Relaxed structures: I4/mcm W2B(101) on R-3m Bi2Se3(0001)

5 cells of W2B(101) on 7 of Bi2Se3(0001), with [10-1] along [10-10]; the film is strained by +4.8% and −1.6% in the plane and −0.8% along its normal. The learned potential PET-MAD placed the film on the substrate, for up to three pairs of terminations. DFT then relaxed up to 6 Å on each side of the interface, with the rest of the substrate held and the rest of the film rigid, and the same atoms of each slab alone.

The interface (35 B, 42 Bi, 63 Se and 70 W atoms), relaxed in r2SCAN+rVV10:
210
Lattice="0 7.1838 0 -14.5165 -3.5919 0 0 0 53.76" pbc="T T F"
Se -14.508 -3.585 7.004
Se -12.434 0.007 7.004
Se -8.287 0.007 7.004
Se -4.139 0.007 7.004
Se -10.361 3.599 7.004
Se -6.213 3.599 7.004
Se -2.066 3.599 7.004
Bi -12.436 -2.388 8.543
Bi -14.51 1.204 8.543
Bi -10.363 1.204 8.543
Bi -6.215 1.204 8.543
Bi -2.067 1.204 8.543
Bi -8.289 4.795 8.543
Bi -4.141 4.795 8.543
Se -14.511 -1.194 10.479
Se -10.364 -1.194 10.479
Se -6.216 -1.194 10.479
Se -12.438 2.398 10.479
Se -8.29 2.398 10.479
Se -4.142 2.398 10.479
Se -2.069 5.99 10.479
Bi -12.443 0 12.399
Bi -8.295 0 12.399
Bi -4.148 0 12.399
Bi 0 0 12.399
Bi -10.369 3.592 12.399
Bi -6.221 3.592 12.399
Bi -2.074 3.592 12.399
Se -12.443 -2.395 13.957
Se -10.369 1.197 13.957
Se -6.221 1.197 13.957
Se -2.074 1.197 13.957
Se -8.295 4.789 13.957
Se -4.148 4.789 13.957
Se 0 4.789 13.957
Se -10.369 -1.197 16.704
Se -6.221 -1.197 16.704
Se -12.443 2.395 16.704
Se -8.295 2.395 16.704
Se -4.148 2.395 16.704
Se 0 2.395 16.704
Se -2.074 5.987 16.704
Bi -12.443 0 18.263
Bi -8.295 0 18.263
Bi -4.148 0 18.263
Bi 0 0 18.263
Bi -10.369 3.592 18.263
Bi -6.221 3.592 18.263
Bi -2.074 3.592 18.263
Se -12.443 -2.395 20.198
Se -10.369 1.197 20.198
Se -6.221 1.197 20.198
Se -2.074 1.197 20.198
Se -8.295 4.789 20.198
Se -4.148 4.789 20.198
Se 0 4.789 20.198
Bi -10.369 -1.197 22.134
Bi -6.221 -1.197 22.134
Bi -12.443 2.395 22.134
Bi -8.295 2.395 22.134
Bi -4.148 2.395 22.134
Bi 0 2.395 22.134
Bi -2.074 5.987 22.134
Se -12.443 0 23.692
Se -8.295 0 23.692
Se -4.148 0 23.692
Se 0 0 23.692
Se -10.369 3.592 23.692
Se -6.221 3.592 23.692
Se -2.074 3.592 23.692
Se -12.443 -2.395 26.439
Se -10.369 1.197 26.439
Se -6.221 1.197 26.439
Se -2.074 1.197 26.439
Se -8.295 4.789 26.439
Se -4.148 4.789 26.439
Se 0 4.789 26.439
Bi -10.369 -1.197 27.998
Bi -6.221 -1.197 27.998
Bi -12.443 2.395 27.998
Bi -8.295 2.395 27.998
Bi -4.148 2.395 27.998
Bi 0 2.395 27.998
Bi -2.074 5.987 27.998
Se -2.075 3.614 29.719
Se -14.5 3.507 29.795
Se -4.198 -0.009 29.902
Se -12.531 0.003 29.991
Se -6.119 3.53 29.975
Se -10.326 3.552 29.987
Se -8.265 0.061 30.134
Bi -6.058 1.267 31.513
Bi -13.293 -2.043 31.68
Bi -8.262 4.742 31.794
Bi -10.577 1.261 31.89
Bi -1.766 2.34 32.12
Se -10.361 -1.388 33.134
Bi -1.167 5.154 33.148
Se -8.359 2.301 33.269
Bi -3.691 -0.34 33.722
Se -6.974 -0.966 33.959
Se -11.996 2.918 34.023
Se -4.397 3.188 34.055
Se -12.956 -0.265 34.171
Se -0.511 0.65 34.616
W -11.233 -1.75 35.585
W -13.943 1.746 35.558
W -2.502 1.778 35.637
W -8.133 1.677 35.728
W -5.297 5.226 35.658
B -10.019 0.207 36.107
B -1.371 3.766 36.115
W -2.245 5.974 36.135
W -14.026 -1.223 36.225
W -8.113 -1.198 36.208
B -4.325 0.171 36.154
W -5.294 2.425 36.229
B -7.163 3.727 36.181
W -10.978 2.38 36.261
B -12.941 3.793 36.276
W -11.972 0.26 37.383
W -6.228 0.254 37.429
W -9.085 3.843 37.396
W -3.289 3.87 37.404
W -0.439 0.24 37.456
B -10.044 -1.135 37.568
B -12.952 2.479 37.615
B -1.36 2.467 37.646
B -4.239 6.074 37.56
B -7.149 2.46 37.695
W -3.21 0.936 37.996
W -0.295 4.548 38.022
W -11.886 -2.628 38.056
W -9.037 0.938 38.059
W -6.11 4.561 38.057
W -13.972 -1.27 39.182
W -8.158 -1.285 39.206
W -11.072 2.327 39.209
W -5.252 2.314 39.199
W -2.351 5.885 39.186
B -12.951 0.819 39.549
B -7.141 0.807 39.572
B -1.334 0.801 39.582
B -10.038 4.408 39.565
B -4.241 4.396 39.572
W -11.037 -0.584 39.76
W -5.209 -0.597 39.769
W -13.906 2.996 39.763
W -8.125 2.998 39.785
W -2.318 2.995 39.761
W -11.952 -2.764 40.995
W -9.048 0.827 40.995
W -3.242 0.828 40.995
W -6.145 4.419 40.995
W -0.339 4.419 40.995
B -12.94 -0.628 41.289
B -7.133 -0.628 41.289
B -10.037 2.964 41.289
B -4.23 2.964 41.289
B -1.327 6.556 41.289
W -9.046 -2.082 41.58
W -11.949 1.509 41.58
W -6.142 1.509 41.58
W -0.336 1.509 41.58
W -3.239 5.101 41.58
W -11.026 -0.671 42.779
W -5.219 -0.671 42.779
W -13.929 2.921 42.779
W -8.122 2.921 42.779
W -2.316 2.921 42.779
B -12.929 -2.097 43.071
B -10.026 1.495 43.071
B -4.219 1.495 43.071
B -7.122 5.087 43.071
B -1.316 5.087 43.071
W -13.924 0.037 43.368
W -8.118 0.037 43.368
W -2.311 0.037 43.368
W -11.021 3.628 43.368
W -5.214 3.629 43.368
W -9.027 -2.184 44.544
W -11.93 1.407 44.544
W -6.123 1.407 44.544
W -0.317 1.407 44.544
W -3.22 4.999 44.544
B -10.003 -0.052 44.824
B -4.196 -0.052 44.824
B -12.906 3.54 44.824
B -7.099 3.54 44.824
B -1.293 3.54 44.824
W -11.98 -1.458 45.239
W -6.173 -1.458 45.239
W -9.077 2.134 45.239
W -3.27 2.134 45.239
W -0.367 5.726 45.239
W -13.958 -0.043 46.364
W -8.152 -0.043 46.364
W -2.345 -0.043 46.364
W -11.055 3.549 46.364
W -5.248 3.549 46.364
B -10.008 -1.462 46.602
B -12.911 2.13 46.602
B -7.105 2.13 46.602
B -1.298 2.13 46.602
B -4.201 5.722 46.602
W -14.033 -2.961 46.763
W -11.13 0.631 46.763
W -5.324 0.631 46.763
W -8.227 4.223 46.763
W -2.42 4.223 46.763

The strained slab of I4/mcm W2B(101) alone (35 B and 70 W atoms), relaxed in r2SCAN+rVV10:
105
Lattice="0 7.1838 0 -14.5165 -3.5919 0 0 0 24" pbc="T T F"
W -11.101 -1.968 6.554
B -10.033 0.212 6.614
B -4.226 0.212 6.614
W -14.005 1.623 6.553
W -8.198 1.624 6.553
W -2.391 1.624 6.553
B -12.936 3.804 6.614
B -7.129 3.804 6.614
B -1.323 3.804 6.614
W -5.295 5.216 6.553
W -14.044 -1.296 6.971
W -8.237 -1.295 6.971
W -11.14 2.297 6.971
W -5.334 2.296 6.971
W -2.431 5.888 6.971
W -11.976 0.087 8.045
W -6.17 0.087 8.045
W -0.363 0.087 8.045
W -9.073 3.679 8.045
W -3.266 3.679 8.045
B -10.04 -1.379 8.542
B -12.943 2.213 8.542
B -7.136 2.212 8.542
B -1.33 2.212 8.542
B -4.233 5.804 8.542
W -11.98 -2.778 8.74
W -9.077 0.814 8.74
W -3.27 0.814 8.74
W -6.173 4.406 8.74
W -0.367 4.406 8.74
W -13.949 -1.372 9.93
W -8.143 -1.372 9.93
W -11.046 2.22 9.93
W -5.239 2.22 9.93
W -2.336 5.812 9.93
B -12.969 0.802 10.156
B -7.163 0.802 10.156
B -1.356 0.802 10.156
B -10.066 4.394 10.156
B -4.259 4.394 10.156
W -11.078 -0.675 10.516
W -5.272 -0.675 10.516
W -13.982 2.917 10.516
W -8.175 2.917 10.516
W -2.369 2.917 10.516
W -11.973 -2.882 11.71
W -9.07 0.71 11.71
W -3.264 0.71 11.71
W -6.167 4.302 11.71
W -0.36 4.302 11.71
B -12.962 -0.745 12.004
B -7.155 -0.745 12.004
B -10.059 2.847 12.004
B -4.252 2.847 12.004
B -1.349 6.439 12.004
W -9.067 -2.2 12.294
W -11.971 1.392 12.294
W -6.164 1.392 12.294
W -0.358 1.392 12.294
W -3.261 4.984 12.294
W -11.047 -0.788 13.494
W -5.241 -0.788 13.494
W -13.951 2.804 13.494
W -8.144 2.804 13.494
W -2.337 2.804 13.494
B -12.951 -2.214 13.786
B -10.047 1.378 13.786
B -4.241 1.378 13.786
B -7.144 4.969 13.786
B -1.338 4.969 13.786
W -13.946 -0.081 14.083
W -8.14 -0.081 14.083
W -2.333 -0.081 14.083
W -11.043 3.511 14.083
W -5.236 3.511 14.083
W -11.952 1.29 15.258
W -6.145 1.29 15.258
W -0.339 1.29 15.258
W -9.049 4.882 15.258
W -3.242 4.882 15.258
B -10.024 -0.169 15.539
B -4.218 -0.169 15.539
B -12.928 3.423 15.539
B -7.121 3.423 15.539
B -1.315 3.423 15.539
W -12.002 -1.575 15.954
W -9.098 2.017 15.954
W -3.292 2.017 15.954
W -6.195 5.609 15.954
W -0.388 5.609 15.954
W -13.98 -0.16 17.079
W -8.173 -0.16 17.079
W -2.367 -0.16 17.079
W -11.077 3.432 17.079
W -5.27 3.432 17.079
B -10.03 -1.579 17.317
B -12.933 2.013 17.317
B -7.126 2.013 17.317
B -1.32 2.013 17.317
B -4.223 5.605 17.317
W -14.055 -3.078 17.477
W -11.152 0.514 17.477
W -5.345 0.514 17.477
W -8.249 4.106 17.477
W -2.442 4.106 17.477
